Relaxed structures from a DFT study of these cases:
- bulk tetragonal (P4mm) BaTiO3; stress-free
- bulk fcc Al; stress-free
- a shorted capacitor of tetragonal (P4mm) BaTiO3 (001) between Al(001) electrodes; 17 cation planes thick, ending in TiO2, fcc Al strained to fit the film, abrupt single-domain model

They can include metastable forms, forms that only their symmetry keeps from distorting, and reference structures, such as a clean host or a free molecule. Many lattices were held, and may come from another functional. Learned potentials proposed many of the starting structures, and made any amorphous part.

A periodic stack of film and electrode (10 Al, 8 Ba, 26 O and 9 Ti atoms), relaxed in r2SCAN+rVV10 with its third lattice vector free:
53
Lattice="3.9652 0 0 0 3.9652 0 0 0 44.0967" pbc="T T T"
O 1.983 0 1.811
O 0 1.983 1.811
Ti 1.983 1.983 1.979
O 1.983 1.983 3.811
Ba 0 0 3.952
O 1.983 0 5.895
O 0 1.983 5.895
Ti 1.983 1.983 6.042
O 1.983 1.983 7.88
Ba 0 0 8.005
O 1.983 0 9.96
O 0 1.983 9.96
Ti 1.983 1.983 10.098
O 1.983 1.983 11.942
Ba 0 0 12.057
O 1.983 0 14.019
O 0 1.983 14.019
Ti 1.983 1.983 14.147
O 1.983 1.983 16.001
Ba 0 0 16.103
O 1.983 0 18.07
O 0 1.983 18.07
Ti 1.983 1.983 18.184
Ba 0 0 20.134
O 1.983 1.983 20.054
O 1.983 0 22.108
O 0 1.983 22.108
Ti 1.983 1.983 22.191
Ba 0 0 24.142
O 1.983 1.983 24.099
O 1.983 0 26.146
O 0 1.983 26.146
Ti 1.983 1.983 26.162
Ba 0 0 28.126
O 1.983 1.983 28.142
Ti 1.983 1.983 30.109
O 1.983 0 30.215
O 0 1.983 30.215
Al 1.983 0 32.102
Al 0 1.983 32.102
Al 0 0 34.02
Al 1.983 1.983 34.091
Al 1.983 0 36.024
Al 0 1.983 36.024
Al 1.983 1.983 37.948
Al 0 0 38.004
Al 1.983 0 39.891
Al 0 1.983 39.891
O 1.983 0 41.761
O 0 1.983 41.761
Ti 1.983 1.983 41.999
O 1.983 1.983 43.838
Ba 0 0 43.998
